Relaxed structures from a DFT study of the gas-phase ligand exchange IrCl3 + Al(CH3)3 → Ir(CH3)Cl2 + Al(CH3)2Cl

They can include metastable forms and fragments. Learned potentials proposed many of the starting structures.

A free molecule (1 C, 2 Cl, 3 H and 1 Ir atoms, triplet), relaxed in ωB97X-D3(BJ):
7
pbc="F F F"
Ir 0.751 0.399 -0.851
C -0.508 -0.266 0.571
H -0.652 -1.348 0.431
H -1.462 0.265 0.454
H -0.065 -0.046 1.554
Cl -0.527 1.836 -1.908
Cl 2.462 -0.84 -0.252

A free molecule (1 C, 2 Cl, 3 H and 1 Ir atoms, singlet), relaxed in ωB97X-D3(BJ):
7
pbc="F F F"
Ir 0.797 0.323 -0.88
C -0.513 -0.204 0.559
H -0.661 -1.293 0.502
H -1.463 0.319 0.39
H -0.086 0.083 1.531
Cl -0.504 1.706 -1.975
Cl 2.43 -0.934 -0.127

The products' complex (1 Al, 3 C, 3 Cl, 9 H and 1 Ir atoms, triplet), relaxed in ωB97X-D3(BJ):
17
pbc="F F F"
Ir -1.064 -1.059 0.355
Cl -2.849 -2.195 1.136
Cl -2.26 1.274 0.797
Cl 0.539 -0.095 2.23
Al -0.104 1.254 0.632
C 0.047 -2.711 -0.034
H 1.115 -2.444 -0.085
H -0.262 -3.148 -0.998
H -0.1 -3.451 0.767
C 0.002 -0.017 -1.201
H -0.48 -0.547 -2.039
H 1.08 -0.238 -1.256
H -0.139 1.048 -1.491
C 0.952 2.837 0.336
H 1.013 3.436 1.259
H 0.525 3.477 -0.452
H 1.983 2.578 0.043

An intermediate (1 Al, 3 C, 3 Cl, 9 H and 1 Ir atoms, triplet), relaxed in ωB97X-D3(BJ):
17
pbc="F F F"
Ir -1.069 0.019 1.835
Cl -1.203 -0.434 4.06
Cl -3.237 -0.115 1.45
Cl 1.227 -0.491 1.963
Al 0.644 -0.318 -0.218
C -0.3 -1.886 -0.874
H -1.1 -1.595 -1.576
H 0.392 -2.548 -1.423
H -0.768 -2.48 -0.074
C -0.843 1.398 0.245
H 0.052 2.037 0.311
H -0.976 1.067 -0.808
H -1.715 2.045 0.41
C 2.006 0.678 -1.172
H 2.391 1.534 -0.594
H 2.866 0.025 -1.4
H 1.631 1.063 -2.135

The products' complex (1 Al, 3 C, 3 Cl, 9 H and 1 Ir atoms, triplet), relaxed in ωB97X-D3(BJ):
17
pbc="F F F"
Ir -0.743 -1.226 0.271
Cl -2.271 0.242 1.532
Cl -1.592 -3.059 1.294
Cl -2.042 2.828 -0.84
Al -0.913 1.409 0.23
C 1.122 -1.956 0.05
H 1.093 -2.654 -0.807
H 1.829 -1.137 -0.162
H 1.43 -2.504 0.952
C 0.772 1.895 1.045
H 1.222 1.061 1.608
H 0.624 2.731 1.749
H 1.501 2.229 0.288
C -0.554 -0.066 -1.499
H -1.516 0.227 -1.948
H -0.102 -0.815 -2.166
H 0.14 0.796 -1.598
